Relaxed structures: Fm-3m Cu(110) on P6/mmm Li3N(10-10)

3 cells of Cu(110) on 2 of Li3N(10-10), with [001] along [1-210]; the film is strained by +1.8% and +1.1% in the plane and −0.8% along its normal. The learned potential PET-MAD placed the film on the substrate, for up to three pairs of terminations. DFT then relaxed up to 6 Å on each side of the interface, with the rest of the substrate held and the rest of the film rigid, and the same atoms of each slab alone.

The interface (Cu30Li48N16), relaxed in r2SCAN+rVV10:
94
Lattice="3.6106 0 0 0 7.7063 0 0 0 50.4" pbc="T T F"
Li 0.003 1.922 7.199
Li 0.003 5.775 7.199
Li 1.809 -0.001 8.2
Li 1.809 3.852 8.2
N 1.805 1.925 8.253
N 1.805 5.778 8.253
Li 3.607 1.924 9.289
Li 3.607 5.777 9.289
Li 1.8 1.928 10.312
Li 1.8 5.781 10.312
Li 0.001 0.002 11.353
N 3.61 1.928 11.352
Li 0.001 3.855 11.353
N 3.61 5.781 11.352
Li 1.805 1.927 12.378
Li 1.805 5.78 12.378
Li 0 1.927 13.42
Li 0 5.78 13.42
Li 1.805 0 14.462
N 1.805 1.927 14.462
Li 1.805 3.853 14.462
N 1.805 5.78 14.462
Li 0 1.927 15.505
Li 0 5.78 15.505
Li 1.805 1.927 16.547
Li 1.805 5.78 16.547
Li 0 0 17.589
N 0 1.927 17.589
Li 0 3.853 17.589
N 0 5.78 17.589
Li 1.805 1.927 18.631
Li 1.805 5.78 18.631
Li 0 1.927 19.674
Li 0 5.78 19.674
Li 1.805 0 20.716
N 1.805 1.927 20.716
Li 1.805 3.853 20.716
N 1.805 5.78 20.716
Li 0 1.927 21.758
Li 0 5.78 21.758
Li 1.805 1.927 22.801
Li 1.805 5.78 22.801
Li 0 0 23.843
N 0 1.927 23.843
Li 0 3.853 23.843
N 0 5.78 23.843
Li 1.805 1.927 24.885
Li 1.805 5.78 24.885
Li 0 1.927 25.928
Li 0 5.78 25.928
Li 1.805 3.854 26.901
Li 1.804 0.001 27.002
N 1.805 1.935 26.966
N 1.804 5.774 26.966
Li 3.609 1.902 27.998
Li 3.609 5.809 27.998
Li 1.804 2.154 29.028
Li 1.804 5.56 29.029
Li 3.608 0.004 29.913
N 3.608 1.939 30.042
N 3.608 5.775 30.043
Li 3.61 3.857 30.178
Li 1.802 1.549 31.018
Li 1.802 6.166 31.019
Cu 3.607 2.5 32.163
Cu 3.607 5.211 32.164
Cu 3.607 0.002 32.423
Cu 1.802 3.856 33.296
Cu 1.802 1.283 33.491
Cu 1.802 6.428 33.492
Cu 3.607 2.588 34.629
Cu 3.607 5.124 34.63
Cu 3.607 0.003 34.793
Cu 1.801 3.856 35.882
Cu 1.801 1.303 35.957
Cu 1.801 6.409 35.957
Cu 3.607 2.584 37.136
Cu 3.607 5.129 37.136
Cu 3.607 0.003 37.194
Cu 1.801 1.288 38.415
Cu 1.801 3.856 38.415
Cu 1.801 6.425 38.415
Cu 3.606 0.003 39.641
Cu 3.606 2.572 39.641
Cu 3.606 5.141 39.641
Cu 1.801 1.289 40.862
Cu 1.801 3.857 40.862
Cu 1.801 6.426 40.862
Cu 3.605 0.001 42.158
Cu 3.605 2.569 42.158
Cu 3.605 5.138 42.158
Cu 1.799 1.283 43.267
Cu 1.799 3.852 43.267
Cu 1.799 6.421 43.267

The strained slab of Fm-3m Cu(110) alone (Cu30), relaxed in r2SCAN+rVV10:
30
Lattice="3.6106 0 0 0 7.7063 0 0 0 24" pbc="T T F"
Cu 3.605 0.004 6.502
Cu 3.605 2.572 6.501
Cu 3.605 5.142 6.501
Cu 1.799 1.289 7.604
Cu 1.799 3.857 7.602
Cu 1.799 6.426 7.604
Cu 3.605 0.004 8.901
Cu 3.605 2.573 8.9
Cu 3.605 5.141 8.9
Cu 1.799 1.288 10.128
Cu 1.799 3.857 10.128
Cu 1.799 6.426 10.128
Cu 3.605 0.004 11.368
Cu 3.605 2.573 11.367
Cu 3.605 5.141 11.367
Cu 1.799 1.289 12.618
Cu 1.799 3.857 12.618
Cu 1.799 6.426 12.618
Cu 3.605 0.004 13.845
Cu 3.605 2.573 13.845
Cu 3.605 5.142 13.845
Cu 1.799 1.29 15.066
Cu 1.799 3.858 15.066
Cu 1.799 6.427 15.066
Cu 3.603 0.002 16.361
Cu 3.603 2.57 16.361
Cu 3.603 5.139 16.361
Cu 1.797 1.284 17.471
Cu 1.797 3.853 17.471
Cu 1.797 6.422 17.471
